Relaxed point defects in TaHf3InSn3Ni4 (P-42m)

Each is one defect in a periodic cell, named by the atoms that it adds and removes. Nearby atoms may have rearranged, and its site needn't be the most stable one. Unless it was free, the lattice is the bulk crystal's, which may come from another functional.

One Ni vacancy (Hf18In6Ni23Sn18Ta6), relaxed in r2SCAN:
71
Lattice="-6.0455 -6.0455 6.0417 -6.0455 6.0455 6.0417 6.0455 0 -24.1669" pbc="T T T"
Hf 3.026 -0.008 -21.142
Ni 1.5 -1.51 -19.575
Ni 1.493 4.541 -19.591
Sn 0.016 -3.063 -18.104
Ta 0.002 -0.008 -18.124
Sn 3.027 -0.016 -18.126
Sn 0.003 3.023 -18.122
Ni 1.497 1.493 -16.662
Hf 0.055 -3.056 -15.14
Sn -3.002 -3.029 -15.106
Hf -3.019 -0.008 -15.1
In -0.002 -0.01 -15.1
Hf 3.026 0.014 -15.101
Sn -3.023 3.018 -15.079
Hf -0.005 3.019 -15.102
Ni -1.487 -4.552 -13.556
Ni 1.492 -1.487 -13.541
Ni -1.506 1.496 -13.536
Hf -3.019 -3.03 -12.089
Sn -0.001 -3.019 -12.097
Ta -6.023 0.018 -12.065
Sn -3.06 0.011 -12.066
Ta -0.007 0.003 -12.083
Sn -0.017 3.029 -12.085
Hf -3.072 2.971 -12.014
Ni -1.503 -1.491 -10.621
Ni 1.489 1.501 -10.62
Ni -1.495 4.553 -10.623
Sn -3.026 -2.999 -9.066
Hf -0.004 -3.019 -9.07
In -6.023 0.021 -9.108
In -0.015 0.003 -9.061
Hf -3.056 0.058 -9.102
Sn -3.011 3.039 -9.048
Ni -4.553 -1.486 -7.515
Ni -1.491 1.496 -7.5
Sn -3.023 0.003 -6.057
Sn -3.025 -6.039 -6.038
Hf -3.032 -3.017 -6.045
Ta -6.046 0.002 -6.049
Ta 0 0.002 -6.039
Hf -3.019 3.03 -6.036
Ni -1.497 -1.493 -4.58
Ni -4.551 1.499 -4.585
Hf -6.04 -3.016 -3.017
Sn -3.019 -3.022 -3.018
In -6.044 0.005 -3.023
Hf -3.023 0.001 -3.024
In 0.002 -0.003 -3.014
Sn -3.024 3.022 -3.02
Ni -4.547 -1.493 -1.46
Ni -7.543 1.503 -1.465
Ni -1.498 1.486 -1.464
Ni -4.551 4.552 -1.465
Sn -6.041 -3.022 0.006
Hf -3.02 -3.025 0.009
Ta -6.044 0.002 0.001
Sn -3.016 -0.001 0.003
Sn -6.046 3.024 0
Hf -3.02 3.022 -0.001
Ni -4.547 -4.552 1.471
Ni -7.54 -1.492 1.467
Ni -1.495 -1.5 1.462
Ni -4.545 1.493 1.465
Hf -6.046 -3.023 3.029
Hf -9.072 0.002 3.023
In -6.041 -0.004 3.027
Hf -6.038 3.02 3.022
Ni -7.538 1.493 4.582
Sn -9.065 -0.004 6.047
Ni -7.533 -1.505 7.51
